Relaxed structures: amorphous Be0.8Zr0.2O1.2 on 4H-SiC

The learned potential PET-MAD made the insulator by melting and quenching. DFT then relaxed each cell, the stacks only partly.

A periodic stack with two interfaces, and hydrogen caps where the channel is cut (Be44C120H24O78Si120Zr11), relaxed in r2SCAN:
397
Lattice="9.2284 5.328 0 -9.2284 5.328 0 0 0 43.9507" pbc="T T T"
Si -1.532 2.678 0.005
Si -4.565 8.003 0.018
Si 1.539 2.697 0.115
Si 0.032 5.339 0.069
Si 3.074 5.291 0.064
C -4.613 4.426 0.512
C -1.505 9.78 0.492
C -3.07 1.772 0.591
C -0.003 1.795 0.649
C 4.633 4.443 0.643
C -7.669 4.455 0.589
C -1.523 4.455 0.626
C -3.035 7.089 0.617
C 0.048 7.12 0.629
C 3.087 7.087 0.626
C 3.102 1.811 0.661
C 1.543 4.452 0.712
Si -0.006 1.775 2.518
Si 3.083 1.782 2.53
Si -7.69 4.442 2.491
Si -4.616 4.434 2.475
Si -1.537 4.443 2.517
Si 4.618 4.439 2.52
Si 7.698 4.444 2.461
Si -3.067 7.098 2.506
Si 0.009 7.109 2.518
Si 3.079 7.101 2.514
Si 6.15 7.1 2.495
Si 1.539 4.441 2.561
C -1.538 0.888 3.142
C 1.538 0.888 3.142
C -6.152 3.552 3.142
C -3.076 3.552 3.142
C 0 3.552 3.142
C 3.076 3.552 3.142
C 6.152 3.552 3.142
C -4.614 6.216 3.142
C -1.538 6.216 3.142
C 1.538 6.216 3.142
C 4.614 6.216 3.142
C 0 8.88 3.142
Si -1.538 0.888 5.036
Si 1.538 0.888 5.036
Si -6.152 3.552 5.036
Si -3.076 3.552 5.036
Si 0 3.552 5.036
Si 3.076 3.552 5.036
Si 6.152 3.552 5.036
Si -4.614 6.216 5.036
Si -1.538 6.216 5.036
Si 1.538 6.216 5.036
Si 4.614 6.216 5.036
Si 0 8.88 5.036
C -3.076 1.776 5.666
C 0 1.776 5.666
C 3.076 1.776 5.666
C -7.69 4.44 5.666
C -4.614 4.44 5.666
C -1.538 4.44 5.666
C 1.538 4.44 5.666
C 4.614 4.44 5.666
C 7.69 4.44 5.666
C -3.076 7.104 5.666
C 0 7.104 5.666
C 3.076 7.104 5.666
Si -3.076 1.776 7.554
Si 0 1.776 7.554
Si 3.076 1.776 7.554
Si -7.69 4.44 7.554
Si -4.614 4.44 7.554
Si -1.538 4.44 7.554
Si 1.538 4.44 7.554
Si 4.614 4.44 7.554
Si 7.69 4.44 7.554
Si -3.076 7.104 7.554
Si 0 7.104 7.554
Si 3.076 7.104 7.554
C 0 0 8.178
C -4.614 2.664 8.178
C -1.538 2.664 8.178
C 1.538 2.664 8.178
C 4.614 2.664 8.178
C -6.152 5.328 8.178
C -3.076 5.328 8.178
C 0 5.328 8.178
C 3.076 5.328 8.178
C 6.152 5.328 8.178
C -1.538 7.992 8.178
C 1.538 7.992 8.178
Si 0 0 10.071
Si -4.614 2.664 10.071
Si -1.538 2.664 10.071
Si 1.538 2.664 10.071
Si 4.614 2.664 10.071
Si -6.152 5.328 10.071
Si -3.076 5.328 10.071
Si 0 5.328 10.071
Si 3.076 5.328 10.071
Si 6.152 5.328 10.071
Si -1.538 7.992 10.071
Si 1.538 7.992 10.071
C -3.076 1.776 10.702
C 0 1.776 10.702
C 3.076 1.776 10.702
C -7.69 4.44 10.702
C -4.614 4.44 10.702
C -1.538 4.44 10.702
C 1.538 4.44 10.702
C 4.614 4.44 10.702
C 7.69 4.44 10.702
C -3.076 7.104 10.702
C 0 7.104 10.702
C 3.076 7.104 10.702
H -3.076 1.776 11.772
H 0 1.776 11.772
H 3.076 1.776 11.772
H -7.69 4.44 11.772
H -4.614 4.44 11.772
H -1.538 4.44 11.772
H 1.538 4.44 11.772
H 4.614 4.44 11.772
H 7.69 4.44 11.772
H -3.076 7.104 11.772
H 0 7.104 11.772
H 3.076 7.104 11.772
H -3.076 1.776 15.632
H 0 1.776 15.632
H 3.076 1.776 15.632
H -7.69 4.44 15.632
H -4.614 4.44 15.632
H -1.538 4.44 15.632
H 1.538 4.44 15.632
H 4.614 4.44 15.632
H 7.69 4.44 15.632
H -3.076 7.104 15.632
H 0 7.104 15.632
H 3.076 7.104 15.632
C -3.076 1.776 16.702
C 0 1.776 16.702
C 3.076 1.776 16.702
C -7.69 4.44 16.702
C -4.614 4.44 16.702
C -1.538 4.44 16.702
C 1.538 4.44 16.702
C 4.614 4.44 16.702
C 7.69 4.44 16.702
C -3.076 7.104 16.702
C 0 7.104 16.702
C 3.076 7.104 16.702
Si 0 0 17.333
Si -4.614 2.664 17.333
Si -1.538 2.664 17.333
Si 1.538 2.664 17.333
Si 4.614 2.664 17.333
Si -6.152 5.328 17.333
Si -3.076 5.328 17.333
Si 0 5.328 17.333
Si 3.076 5.328 17.333
Si 6.152 5.328 17.333
Si -1.538 7.992 17.333
Si 1.538 7.992 17.333
C 0 0 19.227
C -4.614 2.664 19.227
C -1.538 2.664 19.227
C 1.538 2.664 19.227
C 4.614 2.664 19.227
C -6.152 5.328 19.227
C -3.076 5.328 19.227
C 0 5.328 19.227
C 3.076 5.328 19.227
C 6.152 5.328 19.227
C -1.538 7.992 19.227
C 1.538 7.992 19.227
Si -3.076 1.776 19.85
Si 0 1.776 19.85
Si 3.076 1.776 19.85
Si -7.69 4.44 19.85
Si -4.614 4.44 19.85
Si -1.538 4.44 19.85
Si 1.538 4.44 19.85
Si 4.614 4.44 19.85
Si 7.69 4.44 19.85
Si -3.076 7.104 19.85
Si 0 7.104 19.85
Si 3.076 7.104 19.85
C -3.076 1.776 21.738
C 0 1.776 21.738
C 3.076 1.776 21.738
C -7.69 4.44 21.738
C -4.614 4.44 21.738
C -1.538 4.44 21.738
C 1.538 4.44 21.738
C 4.614 4.44 21.738
C 7.69 4.44 21.738
C -3.076 7.104 21.738
C 0 7.104 21.738
C 3.076 7.104 21.738
Si -1.538 0.888 22.369
Si 1.538 0.888 22.369
Si -6.152 3.552 22.369
Si -3.076 3.552 22.369
Si 0 3.552 22.369
Si 3.076 3.552 22.369
Si 6.152 3.552 22.369
Si -4.614 6.216 22.369
Si -1.538 6.216 22.369
Si 1.538 6.216 22.369
Si 4.614 6.216 22.369
Si 0 8.88 22.369
C -1.538 0.888 24.262
C 1.538 0.888 24.262
C -6.152 3.552 24.262
C -3.076 3.552 24.262
C 0 3.552 24.262
C 3.076 3.552 24.262
C 6.152 3.552 24.262
C -4.614 6.216 24.262
C -1.538 6.216 24.262
C 1.538 6.216 24.262
C 4.614 6.216 24.262
C 0 8.88 24.262
Si -0.001 1.768 24.896
Si -4.617 4.448 24.89
Si -1.538 4.436 24.866
Si 1.542 4.443 24.901
Si 4.614 4.432 24.907
Si 7.682 4.435 24.91
Si -6.156 7.1 24.871
Si -3.083 7.107 24.89
Si 0.004 7.096 24.938
Si 3.066 7.104 24.909
Si 6.146 7.101 24.866
Si 1.535 9.762 24.899
C 3.049 1.76 26.726
C -1.549 4.416 26.734
C 6.119 7.096 26.729
C -0.018 1.76 26.811
C 1.543 4.435 26.803
C 4.604 4.41 26.812
C 7.658 4.43 26.814
C -4.625 4.463 26.783
C -3.101 7.101 26.775
C 3.05 7.103 26.811
C 1.514 9.75 26.777
C -0.006 7.07 26.907
Si -1.586 2.641 27.326
Si -3.065 5.328 27.344
Si 1.544 2.645 27.361
Si -4.634 2.684 27.357
Si -0.016 5.235 27.445
Si -6.195 5.332 27.413
Si 6.111 5.341 27.4
Si -4.666 7.943 27.415
Si -0.022 10.624 27.437
Si 3.089 5.324 27.466
Si -1.579 7.977 27.463
Si 1.538 8.012 27.491
O -1.758 2.672 28.992
O 1.675 2.652 29.025
O -4.683 2.8 28.969
O -2.752 5.371 28.996
O -6.313 5.471 29.027
O -4.855 7.705 29.036
O -0.11 4.765 29.081
O 3.198 5.324 29.083
O 6.003 5.597 29.051
O -1.692 7.893 29.085
O -0.074 10.503 29.061
O 1.566 8.239 29.186
Be -1.697 4.24 29.573
Be -6.32 6.943 29.582
Be -2.275 1.327 29.738
Be -2.576 6.85 29.725
Be 0.991 3.848 29.79
Be 0.487 9.278 29.835
Be 4.556 5.335 29.913
Zr 3.385 8.298 30.549
Be -4.574 7.862 30.641
O 4.747 4.075 30.981
O -3.4 6.774 31.028
O -1.67 1.153 31.137
O -2.179 4.186 31.117
Be -3.486 5.172 31.058
O 4.444 6.609 31.1
O 3.096 1.788 31.207
Be -0.314 0.299 31.311
O 0.878 3.601 31.314
O -4.901 4.57 31.327
O 0.351 9.551 31.346
Be 1.754 2.358 31.939
Be -5.609 5.831 32.103
Zr -1.085 2.872 32.191
O 0.454 1.286 32.266
O 2.225 7.924 32.283
Zr 4.417 5.215 32.56
Be 1.244 9.127 32.612
Be 1.226 4.342 32.817
O 2.447 5.36 32.872
O -6.843 5.174 33.069
O -0.327 4.71 33.282
Be 2.187 6.82 33.341
Be -3.557 7.353 33.428
Be 1.259 0.803 33.518
O 1.755 2.911 33.491
O -4.635 6.208 33.451
O -1.942 7.22 33.587
O 5.202 3.585 33.782
Be -1.381 5.808 33.861
O 0.367 8.865 34.025
O -1.737 2.611 34.093
Be -5.676 5.311 34.153
O 5.23 6.277 34.188
Be -1.112 8.379 34.184
Be -0.872 3.915 34.669
Be 1.155 2.625 34.865
O 2.058 6.982 34.876
Be -2.974 1.984 35.035
O 0.972 1.02 35.072
O -1.763 5.114 35.158
Be 1.261 8.253 35.173
Zr 5.316 4.618 35.522
O -1.714 9.024 35.516
O 0.392 3.679 35.647
O -6.047 4.811 35.562
Be 2.121 5.883 35.988
Be -6.931 6.06 36.117
O 3.307 4.796 36.169
O 6.649 6.059 36.245
O 3.159 2.029 36.343
O -3.406 3.168 36.264
Be -2.654 4.729 36.366
Zr 8.756 5.216 36.41
Be -4.885 4.336 36.603
Be -2.234 8.022 36.638
Be -0.079 4.714 36.715
Be -4.572 6.973 36.673
O 0.899 8.627 36.672
Be 2.79 3.457 36.816
O -3.911 5.601 36.822
O -3.728 8.272 36.779
O 0.897 5.924 36.986
O -0.63 1.745 37.25
Be 2.07 9.43 37.443
O -7.759 5.594 37.519
Be 0.368 7.294 37.548
O -1.46 4.525 37.563
O -1.359 7.234 37.628
O -5.721 3.713 37.815
Zr -2.491 2.242 37.949
O 1.883 3.457 38.102
O -1.131 9.891 38.206
Be -1.63 5.831 38.382
Zr 0.767 1.925 38.744
Be -1.075 8.384 38.862
Be 6.83 4.719 39.13
Be -5.055 3.728 39.188
O 5.914 5.951 39.206
O 0.368 7.745 39.198
O -3.497 3.421 39.391
Be 2.334 4.242 39.365
O -0.969 2.6 39.581
O -2.386 8.642 39.781
O 3.72 3.905 39.976
O -1.656 5.811 39.951
Be 3.504 2.347 40.247
O -4.71 6.517 40.204
O 2.038 1.623 40.273
O 1.249 4.722 40.299
O 2.922 6.851 40.322
O -5.82 4.058 40.453
Zr -2.05 3.906 40.775
Zr 0.891 6.692 40.803
Be -5.628 5.455 40.949
Zr 4.5 5.65 40.918
Zr -2.961 7.222 41.095
Be 3.167 8.141 41.356
Be 1.535 1.234 41.803
Be 1.509 4.298 41.854
O -2.973 5.294 42.227
O 4.458 7.689 42.23
O 0.314 0.347 42.256
O -1.642 2.796 42.328
O 5.91 5.331 42.26
O -6.285 5.723 42.334
O -1.367 7.734 42.285
O -4.358 8.001 42.347
O 1.702 7.961 42.264
O 1.518 2.796 42.414
O 2.931 5.107 42.366
O 0.228 5.275 42.371
Si 0.056 0.066 43.827
Si -3.048 5.316 43.911
Si 6.144 5.328 43.893
Si -6.153 5.393 43.939
Si 4.609 7.929 43.875
Si -1.476 7.967 43.913
Si 1.583 8.005 43.943

A periodic stack with two interfaces, and hydrogen caps where the channel is cut (Be44C120H24O78Si120Zr11), relaxed in r2SCAN:
397
Lattice="9.2284 5.328 0 -9.2284 5.328 0 0 0 43.2057" pbc="T T T"
Si -6.139 5.321 0.029
Si -3.11 5.288 0.011
Si 6.145 5.278 0.033
Si 1.544 2.61 0.077
Si -1.52 2.694 0.052
C 1.515 4.435 0.541
C -3.099 7.093 0.54
C 1.503 9.775 0.522
C 4.597 4.418 0.611
C 3.061 7.103 0.614
C 6.153 7.094 0.571
C -1.545 9.74 0.604
C -0.021 1.775 0.673
C -4.63 4.414 0.662
C -1.556 4.448 0.661
C -6.147 7.09 0.676
C -0.029 7.103 0.652
Si -0.003 1.772 2.539
Si -4.617 4.434 2.531
Si -1.54 4.445 2.532
Si 1.534 4.443 2.492
Si 4.611 4.431 2.504
Si -6.146 7.101 2.532
Si -3.08 7.103 2.478
Si -0.007 7.103 2.514
Si 3.073 7.105 2.502
Si 6.152 7.103 2.503
Si -1.534 9.758 2.505
Si 1.528 9.769 2.476
C -1.538 0.888 3.142
C 1.538 0.888 3.142
C -6.152 3.552 3.142
C -3.076 3.552 3.142
C 0 3.552 3.142
C 3.076 3.552 3.142
C 6.152 3.552 3.142
C -4.614 6.216 3.142
C -1.538 6.216 3.142
C 1.538 6.216 3.142
C 4.614 6.216 3.142
C 0 8.88 3.142
Si -1.538 0.888 5.036
Si 1.538 0.888 5.036
Si -6.152 3.552 5.036
Si -3.076 3.552 5.036
Si 0 3.552 5.036
Si 3.076 3.552 5.036
Si 6.152 3.552 5.036
Si -4.614 6.216 5.036
Si -1.538 6.216 5.036
Si 1.538 6.216 5.036
Si 4.614 6.216 5.036
Si 0 8.88 5.036
C -3.076 1.776 5.666
C 0 1.776 5.666
C 3.076 1.776 5.666
C -7.69 4.44 5.666
C -4.614 4.44 5.666
C -1.538 4.44 5.666
C 1.538 4.44 5.666
C 4.614 4.44 5.666
C 7.69 4.44 5.666
C -3.076 7.104 5.666
C 0 7.104 5.666
C 3.076 7.104 5.666
Si -3.076 1.776 7.554
Si 0 1.776 7.554
Si 3.076 1.776 7.554
Si -7.69 4.44 7.554
Si -4.614 4.44 7.554
Si -1.538 4.44 7.554
Si 1.538 4.44 7.554
Si 4.614 4.44 7.554
Si 7.69 4.44 7.554
Si -3.076 7.104 7.554
Si 0 7.104 7.554
Si 3.076 7.104 7.554
C 0 0 8.178
C -4.614 2.664 8.178
C -1.538 2.664 8.178
C 1.538 2.664 8.178
C 4.614 2.664 8.178
C -6.152 5.328 8.178
C -3.076 5.328 8.178
C 0 5.328 8.178
C 3.076 5.328 8.178
C 6.152 5.328 8.178
C -1.538 7.992 8.178
C 1.538 7.992 8.178
Si 0 0 10.071
Si -4.614 2.664 10.071
Si -1.538 2.664 10.071
Si 1.538 2.664 10.071
Si 4.614 2.664 10.071
Si -6.152 5.328 10.071
Si -3.076 5.328 10.071
Si 0 5.328 10.071
Si 3.076 5.328 10.071
Si 6.152 5.328 10.071
Si -1.538 7.992 10.071
Si 1.538 7.992 10.071
C -3.076 1.776 10.702
C 0 1.776 10.702
C 3.076 1.776 10.702
C -7.69 4.44 10.702
C -4.614 4.44 10.702
C -1.538 4.44 10.702
C 1.538 4.44 10.702
C 4.614 4.44 10.702
C 7.69 4.44 10.702
C -3.076 7.104 10.702
C 0 7.104 10.702
C 3.076 7.104 10.702
H -3.076 1.776 11.772
H 0 1.776 11.772
H 3.076 1.776 11.772
H -7.69 4.44 11.772
H -4.614 4.44 11.772
H -1.538 4.44 11.772
H 1.538 4.44 11.772
H 4.614 4.44 11.772
H 7.69 4.44 11.772
H -3.076 7.104 11.772
H 0 7.104 11.772
H 3.076 7.104 11.772
H -3.076 1.776 15.632
H 0 1.776 15.632
H 3.076 1.776 15.632
H -7.69 4.44 15.632
H -4.614 4.44 15.632
H -1.538 4.44 15.632
H 1.538 4.44 15.632
H 4.614 4.44 15.632
H 7.69 4.44 15.632
H -3.076 7.104 15.632
H 0 7.104 15.632
H 3.076 7.104 15.632
C -3.076 1.776 16.702
C 0 1.776 16.702
C 3.076 1.776 16.702
C -7.69 4.44 16.702
C -4.614 4.44 16.702
C -1.538 4.44 16.702
C 1.538 4.44 16.702
C 4.614 4.44 16.702
C 7.69 4.44 16.702
C -3.076 7.104 16.702
C 0 7.104 16.702
C 3.076 7.104 16.702
Si 0 0 17.333
Si -4.614 2.664 17.333
Si -1.538 2.664 17.333
Si 1.538 2.664 17.333
Si 4.614 2.664 17.333
Si -6.152 5.328 17.333
Si -3.076 5.328 17.333
Si 0 5.328 17.333
Si 3.076 5.328 17.333
Si 6.152 5.328 17.333
Si -1.538 7.992 17.333
Si 1.538 7.992 17.333
C 0 0 19.227
C -4.614 2.664 19.227
C -1.538 2.664 19.227
C 1.538 2.664 19.227
C 4.614 2.664 19.227
C -6.152 5.328 19.227
C -3.076 5.328 19.227
C 0 5.328 19.227
C 3.076 5.328 19.227
C 6.152 5.328 19.227
C -1.538 7.992 19.227
C 1.538 7.992 19.227
Si -3.076 1.776 19.85
Si 0 1.776 19.85
Si 3.076 1.776 19.85
Si -7.69 4.44 19.85
Si -4.614 4.44 19.85
Si -1.538 4.44 19.85
Si 1.538 4.44 19.85
Si 4.614 4.44 19.85
Si 7.69 4.44 19.85
Si -3.076 7.104 19.85
Si 0 7.104 19.85
Si 3.076 7.104 19.85
C -3.076 1.776 21.738
C 0 1.776 21.738
C 3.076 1.776 21.738
C -7.69 4.44 21.738
C -4.614 4.44 21.738
C -1.538 4.44 21.738
C 1.538 4.44 21.738
C 4.614 4.44 21.738
C 7.69 4.44 21.738
C -3.076 7.104 21.738
C 0 7.104 21.738
C 3.076 7.104 21.738
Si -1.538 0.888 22.369
Si 1.538 0.888 22.369
Si -6.152 3.552 22.369
Si -3.076 3.552 22.369
Si 0 3.552 22.369
Si 3.076 3.552 22.369
Si 6.152 3.552 22.369
Si -4.614 6.216 22.369
Si -1.538 6.216 22.369
Si 1.538 6.216 22.369
Si 4.614 6.216 22.369
Si 0 8.88 22.369
C -1.538 0.888 24.262
C 1.538 0.888 24.262
C -6.152 3.552 24.262
C -3.076 3.552 24.262
C 0 3.552 24.262
C 3.076 3.552 24.262
C 6.152 3.552 24.262
C -4.614 6.216 24.262
C -1.538 6.216 24.262
C 1.538 6.216 24.262
C 4.614 6.216 24.262
C 0 8.88 24.262
Si -3.073 1.778 24.894
Si -0.002 1.776 24.883
Si 3.073 1.784 24.895
Si -4.613 4.44 24.886
Si -1.544 4.437 24.935
Si 1.539 4.444 24.903
Si 4.62 4.435 24.882
Si -3.068 7.106 24.916
Si 0.003 7.106 24.88
Si 3.08 7.104 24.886
Si -1.524 9.768 24.905
Si 1.539 9.757 24.901
C 0.019 7.114 26.724
C -3.069 1.778 26.78
C 0.008 1.779 26.751
C 3.065 1.804 26.796
C -4.617 4.449 26.761
C 4.645 4.432 26.768
C 1.551 4.462 26.806
C -3.052 7.121 26.829
C 3.108 7.103 26.774
C 1.56 9.737 26.823
C -1.49 9.779 26.808
C -1.552 4.431 26.885
Si -4.592 2.676 27.405
Si 1.496 2.697 27.41
Si 4.629 2.677 27.412
Si -6.144 5.344 27.36
Si 3.128 5.33 27.365
Si 6.19 5.326 27.368
Si -9.174 5.351 27.415
Si 0 5.374 27.44
Si 1.558 7.928 27.41
Si -1.531 2.617 27.459
Si -3.116 5.348 27.455
Si -1.473 7.999 27.463
O -4.57 2.733 29.044
O 6.232 5.256 28.989
O 3.286 5.371 29.023
O -6.151 5.493 29.025
O 0.032 5.611 29.026
O 0.32 0.238 29.069
O -1.456 2.364 29.092
O 1.195 2.736 29.059
O 4.543 2.651 29.084
O -3.48 5.413 29.084
O 1.587 7.668 29.079
O -1.218 7.968 29.063
Be -4.806 6.343 29.636
Be -0.048 7.076 29.595
Be -0.051 1.828 29.666
Be -7.499 5.256 29.803
Be 2.618 6.619 29.752
Be 4.11 4.072 29.929
Be 1.463 3.682 30.281
Zr -3.701 3.753 30.575
O 2.898 3.621 30.809
Zr 6.781 5.694 30.8
O 0.508 4.413 31.217
O -4.834 6.077 31.213
O -0.062 1.644 31.271
O 5.069 4.672 31.283
O -7.454 5.06 31.315
O 2.511 6.487 31.307
O -0.231 6.995 31.408
O -2.966 2.126 31.47
O -2.076 4.795 31.516
Be -1.661 6.267 31.52
O -5.341 3.579 31.719
Be -8.858 5.514 31.836
Be 0.998 5.842 31.774
O -0.948 9.863 31.755
Be -0.808 3.983 31.852
Be -5.98 5.052 31.958
Be -4.174 7.174 32.019
Be 2.895 7.797 32.138
Be -0.654 8.381 32.17
O -2.617 7.289 32.252
Zr 3.377 4.441 32.55
Be 0.455 2.153 32.727
O 1.913 2.857 33.194
O 4.432 2.631 33.266
O -0.644 3.305 33.318
O 1.476 5.325 33.281
O 0.558 0.735 33.544
O 2.183 7.879 33.503
O -5.872 5.403 33.619
Be 3.082 1.927 33.801
O -0.51 8.47 33.823
Be 0.839 3.967 33.917
Be -2.072 2.877 34.033
O 3.942 5.825 34.108
Be 2.249 6.416 34.115
Zr -2.736 7.708 34.235
Be 1.068 8.561 34.265
O -2.293 1.364 34.374
Be -4.49 4.974 34.403
O 6.405 4.316 34.539
Be -7.262 5.547 34.544
Zr 8.334 5.134 34.696
Be 5.522 5.78 34.73
O -3.112 3.959 34.772
O -1.436 6.27 34.973
O -3.948 6.234 35.188
O 2.667 1.642 35.343
O 1.171 9.735 35.273
O 0.888 3.837 35.499
O 1.412 6.543 35.531
Be -2.557 5.383 35.611
Be -0.198 6.833 35.722
Be 1.646 2.589 36.034
Be -5.105 6.923 36.211
Be 1.403 5.069 36.372
O 5.206 5.766 36.375
Be -3.197 3.481 36.485
O 4.703 3.062 36.689
Be 4.277 4.519 36.707
O -4.745 3.344 36.823
O 8.205 5.156 36.783
Zr 3.183 7.055 36.815
O -0.502 7.723 36.914
O 2.872 5.035 36.955
O -2.142 2.379 37.14
O -2.431 4.856 37.102
O 1.136 2.356 37.43
O 0.37 5.292 37.624
O -5.145 6.237 37.584
Zr -0.514 3.512 37.791
Zr 6.607 5.804 37.883
O 1.761 7.759 37.93
Be 0.329 6.787 38.074
Zr 0.208 9.247 38.074
Be -4.792 3.341 38.418
O -7.613 5.267 38.522
Be -2.567 5.412 38.583
Be 1.384 1.537 38.738
Be -6.003 5.523 38.7
O 4.294 7.142 38.699
Zr -4.562 7.831 38.749
O 5.048 4.601 38.921
O -2.802 6.923 39.138
O -1.496 9.647 39.321
O -4.911 4.491 39.383
O -0.219 7.396 39.42
O 2.878 1.759 39.517
O -0.058 2.203 39.504
O -1.759 4.214 39.466
O 6.754 6.683 39.776
Be -1.658 7.94 39.86
Be -1.604 2.622 40.061
Zr 4.643 6.137 40.408
Be 7.508 5.32 40.628
Be -4.69 4.422 40.941
Be -1.613 4.671 41.021
Be 0.071 7.114 40.976
Be 0.173 1.865 41.057
Be -6.188 7.017 41.086
O -0.368 0.367 41.517
O 4.329 2.567 41.498
O -4.632 2.739 41.524
O 3.232 5.412 41.549
O -0.336 5.51 41.55
O -1.411 7.933 41.489
O -1.235 2.903 41.603
O -3.107 4.989 41.578
O 6.173 5.187 41.583
O -5.871 5.413 41.609
O 1.342 7.755 41.568
O 1.568 2.257 41.665
Si 4.572 2.647 43.119
Si -1.545 7.968 43.133
Si 1.499 7.955 43.15
Si 3.075 5.332 43.183
Si -0.051 5.358 43.197
Si 9.161 5.362 43.158
Si 4.59 7.991 43.2
